Relaxed point defects in Ru2Si3 (Pbcn)

Each is one defect in a periodic cell, named by the atoms that it adds and removes. Nearby atoms may have rearranged, and its site needn't be the most stable one. Unless it was free, the lattice is the bulk crystal's, which may come from another functional.

Tc in place of one Ru atom (Ru31Si48Tc, charge +3), relaxed in r2SCAN:
80
Lattice="0 8.9462 -5.5363 0 8.9462 5.5363 11.0841 0 0" pbc="T T T"
Si 1.98 8.369 -5.066
Si 7.026 8.027 -4.967
Ru 0 9.281 -4.154
Ru 5.542 9.62 -4.154
Ru 2.737 10.611 -4.218
Ru 8.348 10.611 -4.088
Si 4.058 8.027 -3.34
Si 1.631 12.571 -3.276
Si 9.104 8.368 -3.241
Si 0.828 7.089 -3.061
Si 4.731 11.563 -3.072
Si 6.356 6.334 -2.479
Si 10.271 10.837 -2.509
Si 3.565 5.047 -2.278
Si 1.979 9.522 -2.285
Si 3.596 14.011 -2.267
Si 9.558 5.376 -2.22
Si 7.014 9.864 -2.192
Si 9.592 14.333 -2.19
Ru 2.81 2.798 -1.453
Ru 11.074 3.815 -1.393
Ru 5.53 4.109 -1.385
Ru 2.725 7.268 -1.448
Ru 5.539 8.261 -1.387
Ru -0.001 8.603 -1.385
Ru 2.835 11.745 -1.433
Ru 0.01 12.76 -1.376
Ru 5.552 13.056 -1.384
Ru 8.248 2.799 -1.338
Ru 8.358 7.268 -1.313
Ru 8.274 11.743 -1.318
Si 1.496 5.383 -0.578
Si 4.073 9.863 -0.564
Si 1.525 14.324 -0.552
Si 7.487 5.064 -0.501
Si 9.1 9.518 -0.486
Si 7.52 13.993 -0.493
Si 0.813 1.891 -0.261
Si 4.725 6.322 -0.305
Si 0.826 10.785 -0.306
Si 4.728 15.28 -0.292
Si 6.354 2.616 0.302
Si 10.276 7.09 0.322
Si 6.356 11.553 0.299
Si 10.254 16.037 0.292
Si 9.453 3.625 0.507
Si 3.582 3.887 0.469
Si 1.998 8.369 0.499
Si 3.572 12.84 0.498
Si 7.008 8.007 0.574
Si 9.564 12.528 0.566
Ru 2.813 6.119 1.324
Ru 2.725 10.62 1.318
Ru 2.818 15.085 1.323
Ru 5.543 4.823 1.381
Tc 11.083 5.043 1.384
Ru 8.271 6.119 1.444
Ru -0.001 9.277 1.382
Ru 5.543 9.616 1.382
Ru 8.358 10.618 1.449
Ru 5.542 13.776 1.382
Ru 0 14.09 1.382
Ru 8.265 15.084 1.443
Si 4.076 8.008 2.19
Si 1.52 12.531 2.199
Si 7.504 3.889 2.298
Si 9.084 8.37 2.265
Si 7.51 12.839 2.267
Si 0.807 7.096 2.437
Si 4.728 11.554 2.464
Si 6.358 6.322 3.071
Si 10.259 10.785 3.073
Si 1.982 9.519 3.251
Si 7.009 9.865 3.331
Ru 2.726 7.268 4.077
Ru 8.358 7.268 4.212
Ru 5.544 8.262 4.154
Ru 0.001 8.603 4.153
Si 9.104 9.522 5.05
Si 4.069 9.865 4.957

Tc in place of one Ru atom (Ru31Si48Tc, charge +1), loosely relaxed in r2SCAN:
80
Lattice="0 8.9462 -5.5363 0 8.9462 5.5363 11.0841 0 0" pbc="T T T"
Si 1.985 8.381 -5.059
Si 7.039 8.051 -4.963
Ru 0 9.294 -4.153
Ru 5.544 9.631 -4.154
Ru 2.742 10.607 -4.217
Ru 8.34 10.607 -4.09
Si 4.044 8.052 -3.346
Si 1.62 12.561 -3.291
Si 9.098 8.38 -3.248
Si 0.824 7.098 -3.079
Si 4.735 11.57 -3.074
Si 6.352 6.328 -2.478
Si 10.266 10.817 -2.495
Si 3.539 5.034 -2.279
Si 1.981 9.514 -2.284
Si 3.591 14.003 -2.264
Si 9.587 5.389 -2.21
Si 7.016 9.855 -2.191
Ru 2.81 2.786 -1.456
Ru 2.718 7.268 -1.454
Ru 11.068 3.803 -1.369
Ru 5.526 4.109 -1.387
Ru 5.535 8.258 -1.386
Ru 11.082 8.592 -1.384
Ru 2.837 11.741 -1.437
Ru 0.018 12.749 -1.402
Ru 5.556 13.056 -1.383
Ru 8.247 2.796 -1.333
Ru 8.357 7.266 -1.317
Ru 8.272 11.73 -1.314
Si 1.439 5.429 -0.582
Si 4.073 9.86 -0.57
Si 1.493 14.34 -0.564
Si 7.489 5.057 -0.504
Si 9.096 9.508 -0.491
Si 7.547 13.98 -0.493
Si 0.817 1.871 -0.275
Si 4.716 6.313 -0.319
Si 0.815 10.79 -0.319
Si 4.732 15.274 -0.292
Si 6.349 2.625 0.304
Si 10.281 7.094 0.318
Si 6.363 11.564 0.314
Si 10.259 16.043 0.311
Si 9.464 3.617 0.521
Si 3.577 3.892 0.462
Si 1.998 8.369 0.494
Si 3.552 12.85 0.503
Si 7.006 8.003 0.573
Si 9.623 12.485 0.566
Ru 2.812 6.122 1.321
Ru 2.72 10.615 1.314
Ru 2.816 15.092 1.317
Ru 5.544 4.832 1.382
Tc 0 5.07 1.383
Ru 8.271 6.122 1.444
Ru 0 9.288 1.384
Ru 5.543 9.615 1.383
Ru 5.542 13.769 1.382
Ru 0.002 14.094 1.384
Ru 8.264 15.092 1.448
Ru 8.363 10.615 1.451
Si 4.079 8.002 2.19
Si 1.463 12.486 2.2
Si 7.511 3.894 2.305
Si 9.083 8.37 2.27
Si 7.53 12.85 2.263
Si 0.803 7.1 2.441
Si 4.72 11.564 2.45
Si 6.367 6.314 3.085
Si 10.27 10.789 3.086
Si 9.651 5.435 3.348
Si 1.987 9.508 3.256
Si 7.008 9.862 3.338
Ru 2.729 7.267 4.082
Ru 8.368 7.269 4.219
Ru 5.544 8.259 4.152
Ru 0.002 8.591 4.151
Si 9.102 9.514 5.049
Si 4.069 9.858 4.957

Tc in place of one Ru atom (Ru31Si48Tc, atomic moments summing to 0.9 μB), loosely relaxed in r2SCAN:
80
Lattice="0 8.9462 -5.5363 0 8.9462 5.5363 11.0841 0 0" pbc="T T T"
Si 1.986 8.381 -5.062
Si 7.033 8.049 -4.961
Ru 11.081 9.298 -4.159
Ru 5.541 9.629 -4.156
Ru 2.737 10.609 -4.226
Ru 8.344 10.608 -4.088
Si 4.048 8.048 -3.353
Si 9.096 8.381 -3.248
Si 0.82 7.104 -3.092
Si 4.731 11.575 -3.087
Si 6.352 6.321 -2.471
Si 10.263 10.808 -2.482
Si 3.535 5.032 -2.282
Si 1.985 9.512 -2.286
Si 3.57 13.993 -2.274
Si 9.598 5.389 -2.2
Si 7.013 9.852 -2.192
Ru 2.815 2.786 -1.462
Ru 2.72 7.271 -1.459
Ru 11.078 3.793 -1.38
Ru 5.53 4.11 -1.388
Ru 5.535 8.255 -1.389
Ru 11.083 8.594 -1.388
Ru 2.832 11.736 -1.449
Ru 0.002 12.743 -1.398
Ru 5.55 13.058 -1.387
Ru 8.251 2.793 -1.327
Ru 8.356 7.265 -1.316
Ru 8.264 11.728 -1.315
Si 1.426 5.44 -0.591
Si 4.074 9.861 -0.577
Si 1.464 14.355 -0.577
Si 7.507 5.047 -0.5
Si 9.093 9.509 -0.493
Si 7.551 13.977 -0.501
Si 0.817 1.862 -0.293
Si 4.717 6.308 -0.326
Si 0.816 10.788 -0.332
Si 4.727 15.267 -0.308
Si 6.351 2.63 0.313
Si 10.276 7.115 0.326
Si 6.359 11.57 0.315
Si 10.258 16.054 0.321
Si 9.507 3.591 0.54
Si 3.56 3.903 0.464
Si 1.998 8.382 0.487
Si 3.543 12.855 0.491
Si 7.002 8.007 0.573
Si 9.619 12.488 0.565
Ru 2.812 6.132 1.312
Ru 2.719 10.62 1.31
Ru 2.814 15.094 1.31
Ru 5.542 4.83 1.379
Tc 11.083 5.104 1.376
Ru 8.268 6.132 1.447
Ru 11.081 9.303 1.378
Ru 5.54 9.621 1.38
Ru 5.538 13.772 1.38
Ru 11.081 14.1 1.38
Ru 8.264 15.092 1.449
Ru 8.359 10.619 1.451
Si 1.573 3.59 2.221
Si 4.079 8.006 2.185
Si 1.457 12.486 2.192
Si 7.523 3.905 2.298
Si 9.08 8.382 2.27
Si 7.532 12.852 2.266
Si 0.805 7.116 2.427
Si 4.719 11.572 2.441
Si 6.363 6.309 3.086
Si 10.265 10.786 3.089
Si 9.674 5.462 3.348
Si 1.99 9.509 3.255
Si 7.004 9.865 3.337
Ru 2.724 7.267 4.075
Ru 5.544 8.257 4.148
Ru 11.083 8.592 4.146
Ru 8.36 7.272 4.217
Si 9.097 9.512 5.046
Si 4.071 9.858 4.952

Tc in place of one Ru atom (Ru63Si96Tc, charge -1), relaxed in r2SCAN:
160
Lattice="0 -8.9462 -11.0726 0 8.9462 -11.0726 11.0841 -8.9462 0" pbc="T T T"
Ru 11.063 -8.587 -20.763
Ru 5.54 -4.109 -20.761
Ru 2.813 -2.779 -20.836
Ru 8.354 -7.262 -20.687
Si 7.528 -5.03 -19.858
Si 0.817 -1.828 -19.703
Si 10.265 -7.099 -19.058
Si 3.558 -3.895 -18.902
Si 1.971 0.576 -18.872
Si 7.009 -8.017 -18.8
Ru 2.716 -1.688 -18.058
Ru 11.075 -9.301 -17.988
Ru 5.539 -4.828 -17.994
Ru 8.262 -6.146 -17.92
Si 1.47 -3.55 -17.182
Si 9.089 -8.376 -17.092
Si 7.524 -3.897 -17.099
Si 4.721 -2.622 -16.934
Si 0.813 1.851 -16.919
Si 10.264 -10.784 -16.286
Si 6.358 -6.307 -16.291
Si 3.551 -5.03 -16.128
Si 1.991 -0.559 -16.125
Si 7.01 -9.863 -16.031
Si 9.607 -5.384 -16.036
Si 7.006 -0.914 -16.04
Ru 2.721 -7.263 -15.3
Ru 2.816 -2.79 -15.293
Ru 2.722 1.684 -15.288
Ru 11.081 -12.734 -15.222
Ru 8.264 -11.735 -15.15
Ru 11.082 -8.585 -15.221
Ru 5.541 -8.257 -15.226
Ru 8.36 -7.26 -15.153
Ru 5.541 -4.106 -15.229
Ru 11.083 -3.787 -15.226
Ru 8.262 -2.787 -15.156
Ru 5.541 0.689 -15.219
Si 1.471 -5.388 -14.414
Si 4.066 -0.914 -14.415
Si 1.474 3.562 -14.412
Si 9.091 -9.504 -14.322
Si 7.528 -5.03 -14.324
Si 4.722 -6.307 -14.158
Si 0.818 -1.838 -14.156
Si 4.723 2.638 -14.156
Si 6.356 -11.576 -13.517
Si 10.266 -7.098 -13.52
Si 6.357 -2.625 -13.523
Si 1.992 -8.375 -13.354
Si 3.552 -3.906 -13.357
Si 1.989 0.568 -13.353
Si 9.611 -12.495 -13.262
Si 7.01 -8.013 -13.264
Si 9.611 -3.547 -13.267
Si 7.016 0.924 -13.262
Ru 5.543 -9.622 -12.461
Ru 11.081 -9.297 -12.455
Ru 2.822 -6.143 -12.541
Ru -0.001 -5.15 -12.455
Ru 5.548 -4.822 -12.461
Ru 2.721 -1.674 -12.525
Ru 5.54 -0.675 -12.456
Ru 2.817 2.8 -12.525
Ru -0.001 3.798 -12.456
Ru 8.36 -10.621 -12.384
Ru 8.269 -6.143 -12.387
Ru 8.36 -1.671 -12.386
Si 7.53 -12.852 -11.553
Si 9.091 -8.378 -11.555
Si 4.075 -8.02 -11.649
Si 7.531 -3.9 -11.555
Si 1.48 -3.557 -11.641
Si 4.068 0.927 -11.646
Si 1.473 5.397 -11.642
Si 9.099 0.569 -11.55
Si 4.718 -11.556 -11.374
Si 0.833 -7.089 -11.368
Si 4.721 -2.628 -11.394
Si 0.816 1.849 -11.389
Si 10.266 -10.785 -10.752
Si 6.365 -6.301 -10.753
Si 10.263 -1.832 -10.75
Si 6.359 2.638 -10.752
Si 1.978 -9.498 -10.617
Si 3.548 -5.051 -10.571
Si 1.99 -0.559 -10.586
Si 3.548 3.922 -10.589
Si 9.612 -14.336 -10.495
Si 7.007 -9.871 -10.494
Si 9.611 -5.384 -10.497
Si 7.011 -0.916 -10.497
Tc 2.741 -7.291 -9.755
Ru 2.818 -2.787 -9.758
Ru 2.721 1.686 -9.759
Ru 11.083 -12.73 -9.685
Ru 5.567 -8.245 -9.691
Ru 5.548 -4.096 -9.692
Ru 11.08 -3.784 -9.688
Ru 0.001 0.362 -9.688
Ru 5.539 0.687 -9.688
Ru 8.264 -11.736 -9.617
Ru 8.37 -7.257 -9.616
Ru 8.265 -2.789 -9.615
Si 3.939 -9.701 -8.884
Si 1.467 -5.408 -8.894
Si 4.071 -0.919 -8.879
Si 1.472 3.564 -8.877
Si 9.092 -9.504 -8.791
Si 7.53 -5.031 -8.786
Si 9.085 -0.561 -8.786
Si 4.722 -6.296 -8.633
Si 0.817 -1.837 -8.621
Si 4.721 2.64 -8.625
Si 6.342 -11.554 -7.999
Si 10.266 -7.098 -7.986
Si 6.358 -2.625 -7.984
Si 3.546 -3.91 -7.822
Si 1.989 0.57 -7.821
Si 9.61 -12.494 -7.73
Si 7.009 -8.02 -7.733
Si 9.613 -3.544 -7.729
Ru 2.812 -6.143 -6.975
Ru 2.721 -1.673 -6.992
Ru 2.816 2.801 -6.994
Ru 11.08 -14.096 -6.919
Ru 8.359 -10.618 -6.85
Ru 5.534 -9.617 -6.922
Ru 11.082 -9.296 -6.92
Ru 11.081 -5.149 -6.918
Ru 5.542 -4.824 -6.92
Ru 5.539 -0.675 -6.918
Ru 8.264 -6.146 -6.847
Ru 8.357 -1.674 -6.845
Si 4.08 -8.001 -6.108
Si 1.48 -3.559 -6.113
Si 4.068 0.928 -6.113
Si 9.09 -8.377 -6.021
Si 7.531 -3.903 -6.018
Si 4.721 -2.628 -5.856
Si 0.817 1.848 -5.855
Si 10.264 -10.783 -5.22
Si 6.359 -6.31 -5.217
Si 1.989 -0.559 -5.052
Si 9.611 -5.39 -4.959
Si 3.552 -5.03 -5.047
Ru 11.081 -8.585 -4.154
Ru 5.543 -4.11 -4.152
Ru 2.818 -2.789 -4.227
Ru 8.36 -7.262 -4.08
Si 9.092 -9.505 -3.254
Si 4.069 -0.914 -3.343
Si 7.53 -5.034 -3.248
Si 0.816 -1.838 -3.089
Si 10.271 -7.103 -2.442
Si 3.553 -3.901 -2.282
Ru 2.718 -1.688 -1.468
Ru 5.541 -4.827 -1.383
Ru -0.001 -0.352 -1.389
Ru 8.265 -6.148 -1.311

One interstitial H atom (HRu32Si48, charge +1), loosely relaxed in r2SCAN:
81
Lattice="0 8.9462 -5.5363 0 8.9462 5.5363 11.0841 0 0" pbc="T T T"
Si 2.043 8.377 -5.001
Ru 2.729 10.61 -4.222
Ru 0.005 9.282 -4.138
Ru 5.542 9.601 -4.143
Ru 8.369 10.609 -4.063
Si 4.118 7.934 -3.346
Si 9.067 8.404 -3.199
Si 0.826 7.09 -3.055
Si 4.731 11.565 -3.096
Si 6.369 6.286 -2.426
Si 10.277 10.788 -2.43
Si 3.562 5.021 -2.281
Si 2.006 9.477 -2.284
Si 3.558 13.978 -2.265
Si 9.611 5.366 -2.165
Si 6.974 9.901 -2.177
Si 9.608 14.324 -2.185
Ru 2.815 2.773 -1.459
Ru 2.729 7.245 -1.45
Ru 2.824 11.708 -1.46
Ru 0.005 3.756 -1.38
Ru 5.547 4.089 -1.377
Ru 5.548 8.243 -1.374
Ru 0.001 8.584 -1.367
Ru 5.553 13.038 -1.376
Ru 8.276 2.768 -1.298
Ru 8.363 7.242 -1.292
Ru 8.291 11.741 -1.298
Ru 0.047 12.762 -1.345
H 1.713 12.978 -0.885
Si 1.477 5.364 -0.58
Si 4.08 9.84 -0.565
Si 1.013 14.854 -0.612
Si 7.536 5.007 -0.466
Si 9.081 9.488 -0.475
Si 7.533 13.97 -0.468
Si 0.822 1.812 -0.313
Si 4.726 6.292 -0.309
Si 0.814 10.744 -0.307
Si 4.698 15.234 -0.314
Si 6.368 2.601 0.325
Si 10.258 7.073 0.316
Si 6.367 11.562 0.336
Si 10.182 16.108 0.426
Si 3.566 3.886 0.475
Si 2.011 8.374 0.482
Si 3.556 12.844 0.483
Si 9.625 3.527 0.586
Si 7.004 7.989 0.59
Si 9.601 12.492 0.61
Si 6.994 16.932 0.59
Ru 2.815 6.118 1.318
Ru 2.721 10.61 1.306
Ru 2.795 15.061 1.311
Ru 5.547 4.811 1.393
Ru 0.007 5.132 1.389
Ru 0.002 9.269 1.408
Ru 5.546 9.607 1.391
Ru 5.54 13.762 1.396
Ru 11.062 14.105 1.41
Ru 8.27 6.125 1.47
Ru 8.363 10.604 1.469
Ru 8.26 15.072 1.477
Si 1.496 3.539 2.156
Si 4.092 7.986 2.187
Si 1.532 12.559 2.177
Si 7.538 3.888 2.291
Si 9.083 8.357 2.29
Si 7.524 12.83 2.306
Si 0.822 7.113 2.382
Si 4.719 11.558 2.448
Si 6.36 6.291 3.103
Si 10.278 10.775 3.079
Si 1.988 9.495 3.249
Si 7.011 9.846 3.359
Ru 2.729 7.28 4.084
Ru 8.357 7.254 4.24
Ru 5.54 8.24 4.16
Ru 0.018 8.498 4.175
Si 4.071 9.846 4.96
Si 9.105 9.493 5.056

One interstitial Na atom (NaRu32Si48, charge +1), loosely relaxed in r2SCAN:
81
Lattice="0 8.9462 -5.5363 0 8.9462 5.5363 11.0841 0 0" pbc="T T T"
Si 1.955 8.35 -5.11
Ru 2.73 10.527 -4.212
Ru 11.062 9.361 -4.147
Ru 5.532 9.5 -4.056
Ru 8.33 10.492 -4.069
Si 3.777 8.197 -3.317
Si 9.116 8.33 -3.285
Si 6.168 7.025 -3.229
Si 0.818 7.088 -3.094
Si 4.703 11.517 -3.047
Si 9.774 5.684 -2.27
Si 10.254 10.687 -2.307
Si 3.562 13.955 -2.271
Si 3.772 5.076 -2.241
Si 1.931 9.529 -2.215
Si 9.528 14.243 -2.183
Si 7.119 9.708 -2.108
Ru 2.647 2.784 -1.463
Ru 5.357 3.497 -1.363
Ru 10.987 3.782 -1.366
Ru 2.688 7.18 -1.441
Ru 5.49 8.223 -1.36
Ru 0.005 8.541 -1.374
Ru 2.774 11.707 -1.447
Ru 11.042 12.69 -1.374
Ru 8.265 2.735 -1.261
Ru 8.407 7.418 -1.303
Ru 8.25 11.713 -1.304
Ru 5.503 13.007 -1.329
Na 6.741 5.528 -1.039
Si 4.409 1.327 -0.578
Si 1.597 5.179 -0.631
Si 4.101 9.911 -0.588
Si 1.44 14.272 -0.587
Si 0.852 1.696 -0.457
Si 7.475 13.962 -0.486
Si 9.113 9.497 -0.402
Si 4.689 15.285 -0.291
Si 9.035 4.72 -0.169
Si 0.775 10.825 -0.214
Si 4.622 6.555 0.023
Si 6.352 11.514 0.307
Si 10.235 15.982 0.255
Si 10.217 7.139 0.404
Si 3.537 12.869 0.429
Si 7.175 17.207 0.423
Si 6.418 2.657 0.492
Si 3.56 3.807 0.452
Si 1.914 8.33 0.463
Si 7.069 8.063 0.577
Si 9.491 12.532 0.608
Si 10.242 2.817 0.825
Ru 2.694 6.063 1.339
Ru 5.477 9.539 1.348
Ru 2.668 10.567 1.306
Ru 2.754 15.037 1.335
Ru 10.982 5.052 1.358
Ru 11.021 9.27 1.392
Ru 5.496 13.802 1.437
Ru 11.048 14.082 1.372
Ru 5.424 4.79 1.464
Ru 8.227 6.14 1.494
Ru 8.284 10.606 1.483
Ru 8.24 15.071 1.453
Si 1.547 3.602 2.195
Si 4.614 11.549 2.25
Si 1.572 12.625 2.178
Si 7.501 3.917 2.3
Si 3.953 8.033 2.255
Si 8.992 8.386 2.328
Si 7.474 12.839 2.381
Si 0.743 7.029 2.456
Si 10.199 10.811 3.032
Si 6.299 6.335 3.082
Si 2.026 9.433 3.273
Si 6.559 10.272 3.391
Ru 2.654 7.172 4.073
Ru 8.339 7.189 4.23
Ru 5.482 8.287 4.165
Ru 11.055 8.539 4.157
Si 9.023 9.502 4.904

One interstitial Na atom (NaRu32Si48, charge -1), relaxed in r2SCAN:
81
Lattice="0 8.9462 -5.5363 0 8.9462 5.5363 11.0841 0 0" pbc="T T T"
Ru 2.872 10.354 -4.323
Ru 0.025 9.23 -4.201
Ru 5.601 9.577 -4.206
Ru 8.377 10.616 -4.093
Si 3.901 8.159 -3.365
Si 9.089 8.382 -3.262
Si 4.665 11.527 -3.174
Si 0.827 7.126 -3.102
Si 6.331 6.334 -2.516
Si 10.229 10.725 -2.388
Si 1.993 9.544 -2.305
Si 3.503 4.972 -2.155
Si 9.623 5.371 -2.164
Si 6.894 9.984 -2.224
Si 9.527 14.232 -2.195
Ru 2.839 2.694 -1.48
Ru 2.705 7.242 -1.452
Ru 2.83 11.766 -1.52
Ru 0 3.741 -1.366
Ru 5.551 4.078 -1.421
Ru 5.537 8.268 -1.414
Ru 11.074 8.606 -1.405
Ru 5.594 12.914 -1.449
Ru 8.262 2.761 -1.325
Ru 8.353 7.239 -1.332
Ru 8.284 11.74 -1.318
Ru 11.073 12.742 -1.325
Si 1.314 5.501 -0.613
Si 4.201 10.029 -0.642
Si 0.843 1.655 -0.506
Si 7.504 5.036 -0.538
Si 9.035 9.481 -0.516
Si 7.471 13.964 -0.473
Si 4.726 6.295 -0.38
Si 1.382 14.525 -0.362
Si 0.853 10.812 -0.345
Si 4.577 15.446 -0.108
Si 6.365 2.587 0.284
Si 10.211 7.144 0.28
Si 6.384 11.576 0.34
Si 10.242 16.031 0.322
Si 2.014 8.444 0.398
Si 3.531 12.869 0.425
Si 2.05 17.166 0.399
Si 3.478 3.825 0.502
Si 6.963 7.96 0.539
Si 7.053 16.939 0.543
Si 9.491 3.685 0.551
Si 9.567 12.537 0.596
Ru 2.81 6.134 1.218
Ru 5.535 4.794 1.327
Ru 11.07 9.317 1.343
Ru 2.742 10.631 1.263
Ru 5.542 13.762 1.336
Ru 11.038 5.293 1.366
Ru 8.244 6.112 1.427
Ru 5.557 9.613 1.353
Ru 8.359 10.611 1.442
Ru 11.058 14.091 1.449
Ru 8.272 15.051 1.447
Ru 2.794 14.962 1.465
Na 0.892 2.952 1.63
Si 4.004 8.1 2.086
Si 1.59 12.59 2.21
Si 7.499 3.853 2.265
Si 0.772 7.236 2.286
Si 9.074 8.376 2.271
Si 7.507 12.839 2.298
Si 4.719 11.572 2.403
Si 1.685 4.911 2.988
Si 10.256 10.804 3.032
Si 6.389 6.26 3.057
Si 1.989 9.469 3.149
Si 3.948 5.276 3.196
Si 7.012 9.826 3.325
Ru 2.664 7.247 3.852
Ru 5.539 8.195 4.097
Ru 11.055 8.539 4.095
Ru 8.35 7.227 4.203
Si 4.144 9.831 4.871
Si 9.111 9.49 5.043

One interstitial Al atom (AlRu32Si48, charge +3), loosely relaxed in r2SCAN:
81
Lattice="0 8.9462 -5.5363 0 8.9462 5.5363 11.0841 0 0" pbc="T T T"
Si 1.981 8.363 -5.137
Ru 11.055 9.317 -4.161
Ru 2.721 10.521 -4.217
Ru 5.531 9.486 -4.078
Ru 8.321 10.454 -4.068
Si 3.797 8.16 -3.326
Si 9.078 8.307 -3.262
Si 6.243 6.93 -3.169
Si 0.886 7.105 -3.196
Si 4.682 11.506 -3.073
Si 10.047 5.877 -2.263
Si 10.271 10.667 -2.346
Si 3.539 13.934 -2.266
Si 3.792 5.118 -2.217
Si 1.878 9.507 -2.221
Si 9.505 14.196 -2.212
Si 6.932 9.885 -2.127
Ru 2.716 2.774 -1.466
Ru 2.769 11.667 -1.456
Ru 5.449 3.621 -1.382
Ru 10.996 3.792 -1.386
Ru 2.71 7.192 -1.441
Ru 5.533 8.19 -1.369
Ru 11.038 8.399 -1.417
Ru 11.035 12.659 -1.395
Ru 5.498 12.98 -1.362
Ru 8.274 2.705 -1.257
Ru 8.361 7.239 -1.302
Ru 8.243 11.694 -1.313
Al 6.498 5.727 -0.719
Si 4.419 1.312 -0.583
Si 1.587 5.205 -0.628
Si 4.047 9.835 -0.617
Si 1.436 14.239 -0.601
Si 9.121 9.48 -0.473
Si 7.463 13.952 -0.5
Si 0.857 1.739 -0.415
Si 8.968 4.831 -0.379
Si 4.695 15.271 -0.299
Si 0.761 10.92 -0.11
Si 6.353 11.54 0.349
Si 10.244 15.964 0.252
Si 4.624 6.961 0.384
Si 10.234 7.109 0.444
Si 1.875 8.295 0.447
Si 3.559 12.829 0.408
Si 7.179 17.147 0.438
Si 6.418 2.619 0.469
Si 3.541 3.834 0.456
Si 7.218 8.204 0.594
Si 9.422 12.568 0.626
Si 10.111 2.859 0.731
Ru 10.956 5.026 1.336
Ru 2.691 6.05 1.339
Ru 5.465 9.494 1.326
Ru 2.688 10.529 1.31
Ru 11.073 14.043 1.34
Ru 2.785 15.001 1.321
Ru 5.444 4.813 1.418
Ru 8.2 6.134 1.443
Ru 11.022 9.264 1.367
Ru 5.518 13.764 1.406
Ru 8.279 15.033 1.445
Ru 8.271 10.541 1.46
Si 1.503 3.562 2.188
Si 1.629 12.65 2.193
Si 7.514 3.893 2.278
Si 4.628 11.536 2.28
Si 3.837 8.205 2.361
Si 9.038 8.361 2.36
Si 0.738 6.964 2.491
Si 7.484 12.905 2.474
Si 10.197 10.813 3.006
Si 6.288 6.327 3.082
Si 1.927 9.471 3.272
Si 6.592 10.24 3.379
Ru 2.644 7.151 4.081
Ru 11.038 8.527 4.142
Ru 8.338 7.153 4.214
Ru 5.491 8.281 4.165
Si 9.019 9.469 4.907

One interstitial Al atom (AlRu32Si48, charge +1), loosely relaxed in r2SCAN:
81
Lattice="0 8.9462 -5.5363 0 8.9462 5.5363 11.0841 0 0" pbc="T T T"
Si 1.969 8.383 -5.089
Si 7.147 8.176 -4.952
Ru 5.552 9.705 -4.192
Ru 2.715 10.602 -4.242
Ru 0.055 9.443 -4.105
Ru 8.369 10.563 -3.948
Si 4.131 8.01 -3.427
Si 9.21 8.343 -3.26
Si 1.015 11.956 -3.284
Si 0.821 7.181 -3.191
Si 6.39 6.367 -2.497
Si 3.605 13.894 -2.471
Si 4.835 10.939 -2.39
Si 3.567 5.019 -2.287
Si 1.997 9.535 -2.279
Si 10.194 10.729 -2.307
Si 9.52 5.282 -2.224
Si 9.483 14.181 -2.165
Si 7.289 9.67 -2.109
Ru 2.886 2.771 -1.45
Ru 8.422 2.976 -1.49
Ru 2.751 7.389 -1.473
Ru 5.535 8.358 -1.46
Ru 0.131 3.872 -1.353
Ru 5.644 4.135 -1.429
Ru 0.026 8.518 -1.364
Ru 2.796 11.751 -1.449
Ru 5.559 13.026 -1.405
Ru 8.358 7.305 -1.301
Ru 8.295 11.798 -1.271
Ru 0.013 12.734 -1.339
Si 0.934 6.054 -0.738
Si 1.633 14.244 -0.633
Si 7.581 5.091 -0.506
Si 4.661 6.276 -0.473
Si 0.847 1.792 -0.444
Si 9.11 9.47 -0.38
Si 3.899 9.659 -0.441
Si 7.53 13.979 -0.407
Si 4.741 15.275 -0.346
Si 0.841 10.81 -0.246
Si 6.678 2.295 -0.066
Si 10.304 15.967 0.186
Si 6.376 11.522 0.291
Si 2.058 4.076 0.353
Si 10.21 7.161 0.447
Si 3.602 12.85 0.486
Si 9.419 3.664 0.621
Si 6.649 7.582 0.588
Si 2.07 8.374 0.636
Si 9.689 12.505 0.605
Al 4.505 3.218 0.67
Ru 2.795 6.186 1.252
Ru 2.731 10.694 1.326
Ru 2.835 15.109 1.305
Ru 0.057 5.103 1.389
Ru 5.632 5.273 1.381
Ru 0.032 9.295 1.398
Ru 5.579 9.574 1.362
Ru 8.421 10.684 1.445
Ru 5.562 13.812 1.352
Ru 0.04 14.144 1.38
Ru 8.297 15.185 1.448
Ru 8.349 6.107 1.474
Si 7.349 3.797 2.248
Si 4.511 7.581 2.153
Si 1.568 12.606 2.208
Si 7.555 12.9 2.164
Si 9.044 8.425 2.257
Si 0.861 7.046 2.522
Si 4.787 11.538 2.45
Si 10.342 10.847 3.055
Si 2.056 9.477 3.193
Si 6.462 6.304 3.256
Si 7.134 9.871 3.281
Ru 2.794 7.29 4.064
Ru 8.41 7.311 4.224
Ru 5.62 8.307 4.18
Ru 0.051 8.608 4.182
Si 3.94 9.673 4.939
Si 9.15 9.644 5.069
